Relaxed structures: I4/mmm In(001) on R-3m Ti8C5(01-15)

11 cells of In(001) on 2 of Ti8C5(01-15), with [310] along [1-321]; the film is strained by +3.1% and −0.2% in the plane and −2.8% along its normal. The learned potential PET-MAD placed the film on the substrate, for up to three pairs of terminations. DFT then relaxed up to 6 Å on each side of the interface, with the rest of the substrate held and the rest of the film rigid, and the same atoms of each slab alone.

The interface (C50In55Ti80), relaxed in r2SCAN+rVV10:
185
Lattice="-3.0585 10.1181 0 -12.234 0 0 0 0 38.4" pbc="T T F"
Ti -12.237 6.628 7.635
Ti -6.12 6.628 7.635
Ti -9.179 6.654 7.581
Ti -3.062 6.654 7.581
C -13.764 7.982 8.028
C -10.709 7.984 8.027
C -7.647 7.982 8.028
C -4.592 7.984 8.027
C -9.174 2.905 8.188
C -3.057 2.905 8.188
Ti -12.237 9.231 8.72
Ti -6.12 9.231 8.72
Ti -10.62 4.21 8.775
Ti -7.736 4.211 8.777
Ti -4.503 4.21 8.775
Ti -1.619 4.211 8.777
Ti -9.179 9.161 8.845
Ti -3.062 9.161 8.845
C -12.234 5.591 9.352
C -9.178 5.593 9.38
C -6.117 5.591 9.352
C -3.061 5.593 9.38
Ti -9.175 1.977 9.98
Ti -3.058 1.977 9.98
Ti -13.808 6.942 10.026
Ti -10.665 6.941 10.027
Ti -7.691 6.942 10.026
Ti -4.548 6.941 10.027
Ti -12.235 1.929 10.091
Ti -6.118 1.929 10.091
C -10.705 3.27 10.638
C -7.647 3.271 10.639
C -4.588 3.27 10.638
C -1.53 3.271 10.639
C -9.176 8.332 10.682
C -3.059 8.332 10.682
Ti -12.234 4.573 11.257
Ti -9.178 4.617 11.256
Ti -6.117 4.573 11.257
Ti -3.061 4.617 11.256
Ti -13.803 9.754 11.365
Ti -10.668 9.754 11.363
Ti -7.686 9.754 11.365
Ti -4.551 9.754 11.363
C -12.234 1.002 11.942
C -9.176 0.996 11.946
C -6.117 1.002 11.942
C -3.059 0.996 11.946
Ti -10.746 2.358 12.523
Ti -7.607 2.358 12.523
Ti -4.629 2.358 12.523
Ti -1.49 2.358 12.523
Ti -9.175 7.511 12.63
Ti -3.058 7.511 12.63
Ti -12.234 7.473 12.665
Ti -6.117 7.473 12.665
C -12.234 3.75 13.233
C -6.117 3.75 13.233
C -13.763 8.809 13.233
C -10.705 8.809 13.233
C -7.646 8.809 13.233
C -4.588 8.809 13.233
Ti -12.234 0.026 13.811
Ti -6.117 0.026 13.811
Ti -12.234 10.112 13.85
Ti -6.117 10.112 13.85
Ti -13.723 5.133 13.944
Ti -10.745 5.133 13.944
Ti -7.606 5.133 13.944
Ti -4.628 5.133 13.944
C -12.234 6.497 14.527
C -9.175 6.497 14.527
C -6.117 6.497 14.527
C -3.058 6.497 14.527
Ti -13.724 7.867 15.105
Ti -10.744 7.867 15.104
Ti -7.606 7.867 15.106
Ti -4.627 7.868 15.105
Ti -12.234 2.886 15.209
Ti -9.176 2.855 15.242
Ti -6.116 2.89 15.205
Ti -3.055 2.853 15.244
C -10.703 4.189 15.818
C -7.648 4.19 15.815
C -4.583 4.19 15.813
C -1.53 4.188 15.816
C -12.237 9.241 15.826
C -6.114 9.241 15.831
Ti -12.235 5.532 16.383
Ti -9.173 5.501 16.416
Ti -6.117 5.533 16.382
Ti -3.056 5.502 16.414
Ti -10.657 0.504 16.54
Ti -7.695 0.504 16.529
Ti -4.533 0.503 16.537
Ti -1.578 0.502 16.544
C -12.234 1.862 17.11
C -9.175 1.883 17.11
C -6.115 1.866 17.092
C -3.056 1.882 17.119
Ti -10.651 3.247 17.681
Ti -7.697 3.248 17.674
Ti -4.53 3.248 17.672
Ti -1.579 3.249 17.68
Ti -12.236 8.371 17.767
Ti -6.119 8.366 17.777
Ti -9.169 8.359 17.855
Ti -3.062 8.362 17.863
C -9.179 4.69 18.382
C -3.058 4.682 18.385
C -10.693 9.672 18.444
C -13.773 9.676 18.455
C -7.651 9.674 18.455
C -4.582 9.674 18.465
Ti -12.234 0.895 18.943
Ti -6.116 0.899 18.914
Ti -9.169 0.853 18.977
Ti -3.062 0.855 18.994
Ti -13.825 5.999 19.12
Ti -10.638 5.998 19.14
Ti -7.704 5.986 19.15
Ti -4.524 5.985 19.137
C -12.221 7.338 19.674
C -9.175 7.342 19.749
C -6.118 7.31 19.686
C -3.055 7.337 19.74
In -12.232 3.568 20.196
In -6.099 3.553 20.181
Ti -13.738 8.64 20.288
Ti -7.629 8.629 20.292
Ti -4.613 8.629 20.295
Ti -10.718 8.662 20.264
In -9.173 3.442 20.396
In -3.048 3.466 20.431
In -6.056 0.835 21.745
In -12.314 6.192 21.725
In -9.217 0.618 21.839
In -6.12 6.23 21.84
In -12.241 0.506 21.885
In -2.994 0.565 21.857
In -9.141 6.162 21.851
In -3.112 6.364 21.882
In -12.184 2.895 23.378
In -6.346 3.764 23.396
In -7.959 8.453 23.522
In -9.227 3.153 23.603
In -4.68 8.493 23.611
In -13.424 8.554 23.72
In -2.297 4.48 23.878
In -4.116 1.952 24.067
In -7.464 0.271 24.22
In -10.931 5.946 24.238
In -9.578 0.794 26.254
In -2.071 1.714 26.254
In -6.798 2.633 26.254
In -11.525 3.553 26.254
In -4.017 4.473 26.254
In -8.744 5.393 26.254
In -13.471 6.313 26.254
In -5.964 7.233 26.254
In -10.69 8.152 26.254
In -3.183 9.072 26.254
In -7.91 9.992 26.254
In -7.215 0.327 28.547
In -11.941 1.247 28.547
In -4.434 2.167 28.547
In -9.161 3.087 28.547
In -1.654 4.006 28.547
In -6.38 4.926 28.547
In -11.107 5.846 28.547
In -3.6 6.766 28.547
In -8.327 7.686 28.547
In -13.054 8.605 28.547
In -5.546 9.525 28.547
In -9.578 0.791 30.864
In -2.071 1.711 30.864
In -6.798 2.631 30.864
In -11.524 3.551 30.864
In -4.017 4.471 30.864
In -8.744 5.39 30.864
In -13.471 6.31 30.864
In -5.963 7.23 30.864
In -10.69 8.15 30.864
In -3.183 9.07 30.864
In -7.91 9.989 30.864

The strained slab of I4/mmm In(001) alone (In55), relaxed in r2SCAN+rVV10:
55
Lattice="-3.0585 10.1181 0 -12.234 0 0 0 0 22.4" pbc="T T F"
In -9.557 0.842 6.59
In -2.05 1.761 6.59
In -6.777 2.681 6.59
In -11.503 3.601 6.59
In -3.996 4.521 6.59
In -8.723 5.441 6.59
In -13.45 6.361 6.59
In -5.943 7.28 6.59
In -10.669 8.2 6.59
In -3.162 9.12 6.59
In -7.889 10.04 6.59
In -7.193 0.379 8.907
In -11.92 1.299 8.907
In -4.413 2.219 8.907
In -9.14 3.139 8.907
In -1.632 4.059 8.907
In -6.359 4.978 8.907
In -11.086 5.898 8.907
In -3.579 6.818 8.907
In -8.306 7.738 8.907
In -13.032 8.658 8.907
In -5.525 9.578 8.907
In -9.556 0.841 11.199
In -2.049 1.761 11.199
In -6.776 2.681 11.199
In -11.502 3.601 11.199
In -3.995 4.521 11.199
In -8.722 5.44 11.199
In -13.449 6.36 11.199
In -5.942 7.28 11.199
In -10.668 8.2 11.199
In -3.161 9.12 11.199
In -7.888 10.04 11.199
In -7.193 0.374 13.493
In -11.919 1.294 13.493
In -4.412 2.214 13.493
In -9.139 3.134 13.493
In -1.632 4.054 13.493
In -6.358 4.974 13.493
In -11.085 5.893 13.493
In -3.578 6.813 13.493
In -8.305 7.733 13.493
In -13.031 8.653 13.493
In -5.524 9.573 13.493
In -9.556 0.839 15.81
In -2.049 1.758 15.81
In -6.776 2.678 15.81
In -11.502 3.598 15.81
In -3.995 4.518 15.81
In -8.722 5.438 15.81
In -13.449 6.358 15.81
In -5.941 7.277 15.81
In -10.668 8.197 15.81
In -3.161 9.117 15.81
In -7.888 10.037 15.81

The interface (C50In55Ti80), relaxed in r2SCAN+rVV10:
185
Lattice="-3.0585 10.1181 0 -12.234 0 0 0 0 38.4" pbc="T T F"
Ti -10.743 4.391 7.619
Ti -7.614 4.39 7.619
Ti -4.626 4.391 7.619
Ti -1.497 4.39 7.619
C -12.237 5.713 8.083
C -9.178 5.665 8.062
C -6.12 5.713 8.083
C -3.061 5.665 8.062
Ti -12.235 2.04 8.805
Ti -6.118 2.04 8.805
Ti -13.83 6.955 8.839
Ti -10.64 6.955 8.842
Ti -7.713 6.955 8.839
Ti -4.523 6.955 8.842
Ti -9.178 2.006 8.885
Ti -3.061 2.006 8.885
C -9.175 8.383 9.316
C -3.058 8.383 9.316
C -10.704 3.327 9.389
C -7.65 3.326 9.389
C -4.587 3.327 9.389
C -1.532 3.326 9.389
Ti -9.178 4.654 10.005
Ti -3.061 4.654 10.005
Ti -12.235 4.632 10.089
Ti -6.118 4.632 10.089
Ti -13.818 9.702 10.122
Ti -10.653 9.702 10.12
Ti -7.701 9.702 10.122
Ti -4.536 9.702 10.12
C -12.236 0.977 10.644
C -9.176 0.985 10.64
C -6.119 0.977 10.644
C -3.059 0.985 10.64
Ti -10.76 2.354 11.268
Ti -7.594 2.353 11.268
Ti -4.643 2.354 11.268
Ti -1.477 2.353 11.268
Ti -12.235 7.471 11.409
Ti -9.177 7.477 11.396
Ti -6.118 7.471 11.409
Ti -3.06 7.477 11.396
C -12.234 3.735 11.994
C -6.117 3.735 11.994
C -13.768 8.804 11.982
C -10.702 8.804 11.981
C -7.651 8.804 11.982
C -4.585 8.804 11.981
Ti -12.236 0.021 12.553
Ti -6.119 0.021 12.553
Ti -12.234 10.101 12.594
Ti -6.117 10.101 12.594
Ti -13.719 5.13 12.706
Ti -10.751 5.13 12.706
Ti -7.602 5.13 12.706
Ti -4.634 5.13 12.706
C -12.234 6.497 13.274
C -9.175 6.497 13.274
C -6.117 6.497 13.274
C -3.058 6.497 13.274
Ti -13.723 7.862 13.856
Ti -10.745 7.862 13.856
Ti -7.606 7.862 13.856
Ti -4.628 7.862 13.856
Ti -12.234 2.883 13.951
Ti -9.175 2.851 13.989
Ti -6.117 2.883 13.951
Ti -3.058 2.851 13.989
C -10.705 4.186 14.567
C -7.646 4.186 14.567
C -4.588 4.186 14.567
C -1.529 4.186 14.567
C -12.234 9.245 14.567
C -6.117 9.245 14.567
Ti -12.233 5.525 15.144
Ti -6.117 5.523 15.142
Ti -9.176 5.482 15.194
Ti -3.06 5.483 15.19
Ti -10.664 0.507 15.267
Ti -7.689 0.507 15.269
Ti -4.551 0.509 15.253
Ti -1.57 0.51 15.252
C -9.175 1.875 15.837
C -3.059 1.876 15.829
C -12.235 1.87 15.851
C -6.118 1.868 15.855
Ti -10.671 3.239 16.426
Ti -7.679 3.239 16.429
Ti -4.553 3.24 16.428
Ti -1.564 3.24 16.427
Ti -12.235 8.39 16.548
Ti -6.119 8.381 16.525
Ti -9.187 8.336 16.579
Ti -3.053 8.344 16.57
C -7.655 9.679 17.137
C -4.583 9.679 17.137
C -9.178 4.614 17.179
C -3.061 4.619 17.174
C -13.771 9.683 17.167
C -10.7 9.681 17.171
Ti -12.244 0.861 17.73
Ti -9.178 0.909 17.675
Ti -6.111 0.86 17.736
Ti -3.057 0.896 17.654
Ti -13.813 6.019 17.854
Ti -10.662 6.018 17.864
Ti -7.697 6.009 17.856
Ti -4.551 6.012 17.854
C -12.237 7.36 18.461
C -9.18 7.373 18.484
C -6.122 7.361 18.457
C -3.06 7.376 18.469
Ti -13.827 8.736 19.045
Ti -7.7 8.729 18.997
Ti -4.53 8.729 19.009
Ti -9.171 3.772 19.075
Ti -3.066 3.786 19.072
Ti -10.645 8.733 19.057
Ti -12.249 3.803 19.168
Ti -6.122 3.805 19.188
C -3.094 10.039 19.749
C -13.747 5.052 19.77
C -10.73 5.054 19.761
C -7.633 5.05 19.789
C -4.616 5.071 19.776
C -9.146 10.04 19.777
In -7.673 1.447 20.214
In -1.614 1.435 20.237
In -10.721 1.466 20.237
In -4.507 1.468 20.202
Ti -3.075 6.329 20.337
Ti -12.245 6.416 20.316
Ti -6.139 6.436 20.307
Ti -9.156 6.324 20.362
In -12.28 9.325 21.562
In -10.658 3.971 21.815
In -7.998 8.802 21.815
In -7.568 3.821 21.923
In -4.596 4.019 21.906
In -1.601 4.03 21.934
In -4.439 8.536 21.886
In -13.918 7.193 22.812
In -10.583 7.261 22.804
In -1.64 1.368 23.352
In -7.904 6.164 23.54
In -14.434 10.054 23.537
In -4.68 1.517 23.57
In -7.251 0.008 23.745
In -9.486 2.335 24.001
In -4.265 6.009 24.027
In -11.979 4.999 24.203
In -6.203 8.734 24.205
In -10.213 0.009 26.205
In -2.706 0.928 26.205
In -7.433 1.848 26.205
In -12.159 2.768 26.205
In -4.652 3.688 26.205
In -9.379 4.608 26.205
In -1.872 5.527 26.205
In -6.598 6.447 26.205
In -11.325 7.367 26.205
In -3.818 8.287 26.205
In -8.545 9.207 26.205
In -0.342 0.462 28.498
In -5.069 1.381 28.498
In -9.796 2.301 28.498
In -2.289 3.221 28.498
In -7.015 4.141 28.498
In -11.742 5.061 28.498
In -4.235 5.981 28.498
In -8.962 6.9 28.498
In -13.688 7.82 28.498
In -6.181 8.74 28.498
In -10.908 9.66 28.498
In -10.213 0.006 30.815
In -2.706 0.926 30.815
In -7.433 1.846 30.815
In -12.159 2.765 30.815
In -4.652 3.685 30.815
In -9.379 4.605 30.815
In -1.872 5.525 30.815
In -6.598 6.445 30.815
In -11.325 7.365 30.815
In -3.818 8.284 30.815
In -8.545 9.204 30.815
